Relaxed structures: Fm-3m Pt(110) on Pnma ZrGe(110)

4 cells of Pt(110) on 1 of ZrGe(110), with [1-10] along [001]; the film is strained by +2.7% and −3.0% in the plane and +0.2% along its normal. The learned potential PET-MAD placed the film on the substrate, for up to three pairs of terminations. DFT then relaxed up to 6 Å on each side of the interface, with the rest of the substrate held and the rest of the film rigid, and the same atoms of each slab alone.

The interface (14 Ge, 36 Pt and 14 Zr atoms), relaxed in r2SCAN+rVV10:
64
Lattice="5.3993 0 0 0 8.0849 0 0 0 38.4" pbc="T T F"
Ge 0.64 5.754 7.433
Zr 3.322 5.12 8.089
Ge 4.634 7.476 8.557
Zr 1.991 8.077 8.623
Ge 1.979 2.696 9.004
Zr 4.74 1.869 9.723
Zr 0.687 4.982 10.145
Ge 3.518 4.162 10.597
Ge 0.749 7.614 10.942
Zr 3.386 6.816 11.334
Zr 1.98 1.883 11.817
Ge 4.551 1.051 12.307
Ge 1.874 4.515 12.609
Zr 4.693 3.694 13.051
Zr 0.707 6.824 13.553
Ge 3.525 6.027 13.998
Ge 0.83 1.406 14.312
Zr 3.42 0.595 14.786
Zr 2.007 3.741 15.28
Ge 4.614 2.933 15.691
Ge 1.865 6.383 15.987
Zr 4.701 5.546 16.511
Zr 0.745 0.638 16.977
Ge 3.521 7.884 17.407
Ge 0.747 3.345 17.86
Zr 3.367 2.44 18.085
Zr 2.068 5.766 18.659
Ge 4.814 6.179 19.228
Pt 2.122 0.327 19.47
Pt 4.891 0.563 19.494
Pt 4.824 3.651 20.009
Pt 2.106 3.594 20.153
Pt 3.464 5.802 21.262
Pt 0.797 5.869 21.271
Pt 0.794 1.654 21.516
Pt 3.493 1.688 21.517
Pt 2.142 7.727 22.738
Pt 4.829 7.716 22.742
Pt 4.844 3.744 22.824
Pt 2.139 3.73 22.866
Pt 0.786 5.742 24.145
Pt 3.486 5.744 24.141
Pt 0.781 1.645 24.22
Pt 3.484 1.649 24.22
Pt 2.132 3.69 25.585
Pt 4.831 3.69 25.585
Pt 2.132 7.732 25.585
Pt 4.831 7.732 25.585
Pt 0.784 1.669 26.951
Pt 3.484 1.669 26.951
Pt 0.784 5.712 26.951
Pt 3.484 5.712 26.951
Pt 2.137 3.692 28.326
Pt 4.836 3.692 28.326
Pt 2.137 7.734 28.326
Pt 4.836 7.734 28.326
Pt 0.792 1.669 29.839
Pt 3.491 1.669 29.839
Pt 0.792 5.712 29.839
Pt 3.491 5.712 29.839
Pt 2.146 3.691 30.996
Pt 4.846 3.691 30.996
Pt 2.146 7.733 30.996
Pt 4.846 7.733 30.996

The slab of Pnma ZrGe(110) alone (14 Ge and 14 Zr atoms), relaxed in r2SCAN+rVV10:
28
Lattice="5.3993 0 0 0 8.0849 0 0 0 25.6" pbc="T T F"
Ge 0.64 5.754 6.935
Zr 3.322 5.12 7.591
Ge 4.634 7.476 8.058
Zr 1.991 8.077 8.124
Ge 1.979 2.696 8.505
Zr 4.74 1.869 9.225
Zr 0.687 4.982 9.647
Ge 3.518 4.162 10.098
Ge 0.749 7.614 10.444
Zr 3.386 6.816 10.835
Zr 1.98 1.883 11.319
Ge 4.551 1.051 11.809
Ge 1.874 4.515 12.11
Zr 4.693 3.694 12.553
Zr 0.707 6.824 13.055
Ge 3.515 6.032 13.495
Ge 0.838 1.405 13.787
Zr 3.416 0.576 14.296
Zr 2.029 3.725 14.771
Ge 4.658 2.919 15.182
Ge 1.901 6.386 15.517
Zr 4.727 5.559 15.973
Zr 0.692 0.604 16.387
Ge 3.46 7.872 17.104
Zr 3.415 2.471 17.508
Ge 0.792 3.099 17.509
Zr 2.082 5.461 18.016
Ge 4.733 4.771 18.655

The strained slab of Fm-3m Pt(110) alone (36 Pt atoms), relaxed in r2SCAN+rVV10:
36
Lattice="5.3993 0 0 0 8.0849 0 0 0 24" pbc="T T F"
Pt 2.171 3.76 6.618
Pt 4.871 3.76 6.618
Pt 2.172 7.802 6.617
Pt 4.871 7.803 6.617
Pt 0.812 1.738 7.763
Pt 3.512 1.739 7.761
Pt 0.812 5.782 7.762
Pt 3.512 5.782 7.763
Pt 2.135 3.76 9.271
Pt 4.835 3.76 9.271
Pt 2.135 7.802 9.271
Pt 4.835 7.802 9.271
Pt 0.775 1.738 10.621
Pt 3.475 1.738 10.62
Pt 0.775 5.781 10.62
Pt 3.475 5.781 10.621
Pt 2.124 3.76 12.008
Pt 4.824 3.76 12.008
Pt 2.124 7.802 12.008
Pt 4.824 7.802 12.008
Pt 0.777 1.739 13.373
Pt 3.477 1.739 13.373
Pt 0.777 5.782 13.373
Pt 3.477 5.782 13.373
Pt 2.13 3.762 14.749
Pt 4.829 3.762 14.749
Pt 2.13 7.804 14.749
Pt 4.829 7.804 14.749
Pt 0.784 1.739 16.261
Pt 3.484 1.739 16.261
Pt 0.784 5.782 16.261
Pt 3.484 5.782 16.261
Pt 2.139 3.761 17.419
Pt 4.839 3.761 17.419
Pt 2.139 7.803 17.419
Pt 4.839 7.803 17.419

The interface (14 Ge, 36 Pt and 14 Zr atoms), relaxed in r2SCAN+rVV10:
64
Lattice="5.3993 0 0 0 8.0849 0 0 0 38.4" pbc="T T F"
Zr 0.528 3.167 7.521
Ge 3.235 2.324 7.572
Ge 0.763 5.801 7.838
Zr 3.346 4.989 8.545
Zr 1.976 0.031 8.962
Ge 4.604 7.355 9.119
Ge 1.893 2.669 9.754
Zr 4.684 1.843 10.124
Zr 0.683 5.005 10.638
Ge 3.525 4.18 11.114
Ge 0.777 7.62 11.386
Zr 3.388 6.822 11.817
Zr 1.993 1.842 12.353
Ge 4.578 1.045 12.767
Ge 1.878 4.489 13.097
Zr 4.699 3.693 13.543
Zr 0.704 6.825 14.043
Ge 3.495 6.023 14.514
Ge 0.81 1.368 14.827
Zr 3.401 0.578 15.263
Zr 2.006 3.705 15.7
Ge 4.606 2.91 16.153
Ge 1.896 6.273 16.64
Zr 4.689 5.503 17.079
Zr 0.721 0.622 17.5
Ge 3.444 7.806 17.932
Ge 0.863 3.325 18.248
Zr 3.498 2.482 18.629
Pt 4.799 4.738 19.656
Pt 2.124 0.365 19.939
Pt 4.86 0.381 19.909
Pt 2.148 4.447 20.022
Pt 0.776 2.416 21.302
Pt 3.494 2.448 21.33
Pt 3.491 6.435 21.314
Pt 0.787 6.461 21.354
Pt 2.136 0.385 22.728
Pt 4.833 0.426 22.696
Pt 4.831 4.429 22.687
Pt 2.13 4.422 22.768
Pt 0.77 2.425 24.11
Pt 3.475 2.407 24.135
Pt 0.771 6.464 24.114
Pt 3.48 6.468 24.106
Pt 2.119 0.401 25.511
Pt 4.819 0.401 25.511
Pt 2.119 4.443 25.511
Pt 4.819 4.443 25.511
Pt 0.772 2.423 26.877
Pt 3.472 2.423 26.877
Pt 0.772 6.465 26.877
Pt 3.472 6.465 26.877
Pt 2.124 0.403 28.252
Pt 4.824 0.403 28.252
Pt 2.124 4.445 28.252
Pt 4.824 4.445 28.252
Pt 0.779 2.423 29.764
Pt 3.479 2.423 29.764
Pt 0.779 6.465 29.764
Pt 3.479 6.465 29.764
Pt 2.134 0.402 30.922
Pt 4.834 0.402 30.922
Pt 2.134 4.444 30.922
Pt 4.834 4.444 30.922

The slab of Pnma ZrGe(110) alone (14 Ge and 14 Zr atoms), relaxed in r2SCAN+rVV10:
28
Lattice="5.3993 0 0 0 8.0849 0 0 0 24" pbc="T T F"
Ge 3.235 2.324 6.634
Zr 0.528 3.167 6.582
Ge 0.763 5.801 6.9
Zr 3.346 4.989 7.607
Zr 1.976 0.031 8.024
Ge 4.604 7.355 8.181
Ge 1.893 2.669 8.816
Zr 4.684 1.843 9.186
Zr 0.683 5.005 9.7
Ge 3.525 4.18 10.176
Ge 0.777 7.62 10.447
Zr 3.388 6.822 10.879
Zr 1.993 1.842 11.415
Ge 4.578 1.045 11.829
Ge 1.878 4.489 12.159
Zr 4.683 3.692 12.601
Zr 0.707 6.817 13.108
Ge 3.483 6.024 13.553
Ge 0.802 1.378 13.84
Zr 3.389 0.556 14.315
Zr 2.011 3.72 14.827
Ge 4.63 2.901 15.203
Ge 1.921 6.311 15.794
Zr 4.693 5.522 15.986
Zr 0.662 0.611 16.407
Ge 3.51 7.864 17.094
Zr 3.27 2.399 17.438
Ge 0.565 3.252 17.393
